Relaxed structures from a DFT study of gaseous SeO2(OH); name: hydroxodioxoselenium

They can include metastable forms and fragments. An ion may have rearranged or come apart. Learned potentials proposed many of the starting structures.

The neutral form of SeO2(OH) (1 H, 3 O and 1 Se atoms, doublet), relaxed in ωB97X-D3(BJ):
5
pbc="F F F"
Se 0.257 -0.261 -0.597
O 0.967 -1.638 -0.155
O 1.061 1.133 -0.474
O -1.108 -0.088 0.503
H -1.178 0.854 0.724

The cation of SeO2(OH) (1 H, 3 O and 1 Se atoms, charge +1, singlet), relaxed in ωB97X-D3(BJ):
5
pbc="F F F"
Se 0.467 -0.19 -0.168
O 0.994 -1.658 -0.214
O 1.079 1.194 -0.57
O -1.09 -0.13 0.456
H -1.45 0.785 0.498

The anion of SeO2(OH) (1 H, 3 O and 1 Se atoms, charge -1, singlet), relaxed in ωB97X-D3(BJ):
5
pbc="F F F"
Se 0.211 -0.203 -0.792
O 1.057 -1.461 -0.182
O 0.92 1.214 -0.354
O -1.247 -0.105 0.346
H -0.941 0.555 0.982
